Relaxed structures from a DFT study of atomic O adsorbed on Si-terminated Mo5Si3(110)

They can include metastable forms and reference structures, such as a clean host or a free molecule. Learned potentials proposed many of the starting structures, and made any amorphous part.

A slab (Mo30OSi24), relaxed in rev-vdW-DF2 with the first 21 atoms held:
55
Lattice="10.0396 0 0 -0.743 10.012 0 0 0 20" pbc="T T F"
Si 9.141 0.834 6
Si 7.344 2.503 6
Si 5.547 4.172 6
Si 3.75 5.84 6
Si 1.953 7.509 6
Si 0.156 9.178 6
Mo 6.842 0.161 7.01
Mo 1.4 1.508 7.01
Mo 3.248 3.498 7.01
Mo 7.846 4.845 7.01
Mo -0.346 6.835 7.01
Mo 4.251 8.183 7.01
Si 4.121 0.834 7.129
Si 0.527 4.172 7.129
Si 6.973 7.509 7.129
Mo 8.93 2.409 8.058
Mo 5.758 2.597 8.058
Mo 5.335 5.746 8.058
Mo 2.164 5.935 8.058
Mo 1.741 9.083 8.058
Mo 8.61 9.272 8.058
Mo 4.996 0.022 9.43
Si 0.775 0.833 9.377
Si 7.461 0.839 9.377
Mo 3.234 1.659 9.432
Mo 1.402 3.359 9.436
Si 3.875 4.171 9.377
Si 7.232 4.175 9.389
Mo -0.363 4.998 9.443
Si 0.277 7.497 9.389
Si 3.621 7.516 9.377
Mo 6.074 8.343 9.404
Mo 7.838 6.705 9.485
Mo 8.948 2.412 10.715
Mo 5.755 2.597 10.723
Mo 5.346 5.782 10.72
Mo 2.162 5.916 10.715
Mo 1.741 9.087 10.723
Mo 8.574 9.258 10.72
Mo 6.84 0.152 11.737
Mo 1.407 1.537 11.73
Mo 3.22 3.489 11.73
Mo 4.26 8.186 11.737
Si 4.12 0.835 11.837
Si 0.508 4.189 11.832
Mo 7.8 4.812 11.794
Mo -0.317 6.883 11.794
Si 6.893 7.583 11.897
Si 9.145 0.84 12.742
Si 5.505 4.161 12.745
Si 3.745 5.837 12.742
Si 0.163 9.22 12.745
Si 7.342 2.498 12.768
Si 1.957 7.512 12.768
O 7.945 6.606 12.899

A slab (Mo30OSi24), relaxed in rev-vdW-DF2 with the first 21 atoms held:
55
Lattice="10.0396 0 0 -0.743 10.012 0 0 0 20" pbc="T T F"
Si 9.141 0.834 6
Si 7.344 2.503 6
Si 5.547 4.172 6
Si 3.75 5.84 6
Si 1.953 7.509 6
Si 0.156 9.178 6
Mo 6.842 0.161 7.01
Mo 1.4 1.508 7.01
Mo 3.248 3.498 7.01
Mo 7.846 4.845 7.01
Mo -0.346 6.835 7.01
Mo 4.251 8.183 7.01
Si 4.121 0.834 7.129
Si 0.527 4.172 7.129
Si 6.973 7.509 7.129
Mo 8.93 2.409 8.058
Mo 5.758 2.597 8.058
Mo 5.335 5.746 8.058
Mo 2.164 5.935 8.058
Mo 1.741 9.083 8.058
Mo 8.61 9.272 8.058
Mo 4.998 0.019 9.421
Si 0.767 0.826 9.379
Si 7.475 0.843 9.379
Mo 3.243 1.649 9.421
Mo 1.419 3.343 9.388
Si 3.881 4.18 9.379
Si 7.231 4.183 9.394
Si 0.268 7.497 9.393
Si 3.618 7.501 9.378
Mo 6.08 8.337 9.388
Mo -0.354 4.99 9.47
Mo 7.853 6.691 9.471
Mo 5.764 2.604 10.706
Mo 1.734 9.077 10.705
Mo 8.944 2.444 10.766
Mo 5.37 5.762 10.767
Mo 2.129 5.918 10.766
Mo 8.594 9.236 10.766
Mo 6.83 0.212 11.724
Mo 1.411 1.456 11.723
Mo 3.3 3.49 11.723
Mo 4.198 8.19 11.722
Si 4.12 0.834 11.836
Si 0.714 3.998 11.752
Si 6.783 7.684 11.752
Mo 7.835 4.833 11.868
Mo -0.336 6.848 11.868
Si 9.14 0.834 12.786
Si 7.337 2.488 12.79
Si 5.532 4.164 12.79
Si 3.749 5.84 12.786
Si 1.966 7.517 12.79
Si 0.161 9.193 12.79
O 8.766 5.843 13.227

A slab (Mo30OSi24), relaxed in rev-vdW-DF2 with the first 21 atoms held:
55
Lattice="10.0396 0 0 -0.743 10.012 0 0 0 20" pbc="T T F"
Si 9.141 0.834 6
Si 7.344 2.503 6
Si 5.547 4.172 6
Si 3.75 5.84 6
Si 1.953 7.509 6
Si 0.156 9.178 6
Mo 6.842 0.161 7.01
Mo 1.4 1.508 7.01
Mo 3.248 3.498 7.01
Mo 7.846 4.845 7.01
Mo -0.346 6.835 7.01
Mo 4.251 8.183 7.01
Si 4.121 0.834 7.129
Si 0.527 4.172 7.129
Si 6.973 7.509 7.129
Mo 8.93 2.409 8.058
Mo 5.758 2.597 8.058
Mo 5.335 5.746 8.058
Mo 2.164 5.935 8.058
Mo 1.741 9.083 8.058
Mo 8.61 9.272 8.058
Mo 5.006 0.021 9.43
Si 0.771 0.829 9.396
Si 7.474 0.833 9.384
Mo 3.245 1.657 9.43
Mo 1.41 3.358 9.426
Si 3.872 4.178 9.384
Si 7.218 4.169 9.385
Mo -0.359 4.987 9.425
Mo 7.851 6.685 9.425
Si 0.284 7.514 9.367
Si 3.621 7.505 9.396
Mo 6.096 8.329 9.425
Mo 8.949 2.407 10.746
Mo 5.743 2.582 10.732
Mo 5.333 5.766 10.746
Mo 1.761 9.104 10.721
Mo 2.132 5.905 10.773
Mo 8.583 9.237 10.773
Mo 6.83 0.15 11.743
Mo 1.434 1.571 11.745
Mo 3.238 3.484 11.743
Mo 7.842 4.841 11.746
Mo -0.448 6.726 11.664
Mo 4.312 8.222 11.745
Si 4.125 0.839 11.841
Si 0.525 4.163 11.84
Si 6.964 7.506 11.84
Si 2.033 7.566 12.684
Si 0.207 9.263 12.684
Si 9.165 0.827 12.793
Si 7.338 2.491 12.763
Si 5.535 4.165 12.763
Si 3.74 5.864 12.793
O 0.718 7.98 13.738
